Relaxed surfaces of Sm2CaSnC (P4/mmm)

Miller indices refer to the conventional cell with roughly a = 5.0 Å, c = 5.0 Å. A slab's termination, or an adsorbate's site, needn't be the most stable one. Unless it was free, the lattice is the bulk crystal's, which may come from another functional.

A (100) slab (2 C, 2 Ca, 4 Sm and 2 Sn atoms), relaxed in RPBE with the first 5 atoms held:
10
Lattice="5.0297 0 0 0 5.0784 0 0 0 23.0776" pbc="T T F"
Sm 2.515 0 10.269
Ca 0 2.539 10.269
C 2.515 2.539 10.269
Sn 0 0 12.808
Sm 2.515 2.539 12.808
Sm 2.515 2.539 7.862
Sn 0 0 8.058
C 2.515 2.539 15.215
Sm 2.515 0 15.298
Ca 0 2.539 15.414

A (100) slab (2 C, 2 Ca, 4 Sm and 2 Sn atoms), relaxed in RPBE with the first 5 atoms held:
10
Lattice="5.0297 0 0 0 5.0784 0 0 0 23.0776" pbc="T T F"
Sm 2.515 2.539 6.612
Sn 0 0 6.808
Sm 2.515 0 9.019
Ca 0 2.539 9.019
C 2.515 2.539 9.019
Sm 2.515 2.539 11.62
Sn 0 0 11.74
C 2.515 2.539 14.02
Sm 2.515 0 14.12
Ca 0 2.539 14.208

A (100) slab (2 C, 2 Ca, 4 Sm and 2 Sn atoms), relaxed in RPBE with the first 5 atoms held:
10
Lattice="5.0297 0 0 0 5.0784 0 0 0 23.0776" pbc="T T F"
Ca 0 2.539 6.414
Sm 2.515 0 6.529
C 2.515 2.539 6.613
Sn 0 0 9.019
Sm 2.515 2.539 9.019
Sm 2.515 0 11.586
Ca 0 2.539 11.618
C 2.515 2.539 11.738
Sn 0 0 13.829
Sm 2.515 2.539 14.07

A (100) slab with N added as an adsorbate (2 C, 2 Ca, 1 N, 4 Sm and 2 Sn atoms), relaxed in RPBE with the first 5 atoms held:
11
Lattice="5.0297 0 0 0 5.0784 0 0 0 23.0776" pbc="T T F"
Sm 2.515 2.539 6.612
Sn 0 0 6.808
Sm 2.515 0 9.019
Ca 0 2.539 9.019
C 2.515 2.539 9.019
Sm 2.508 2.539 11.605
Sn 5.002 0 11.928
C 2.476 2.539 13.946
Sm 2.473 0 14.264
Ca 4.993 2.539 14.512
N 2.454 2.539 15.246
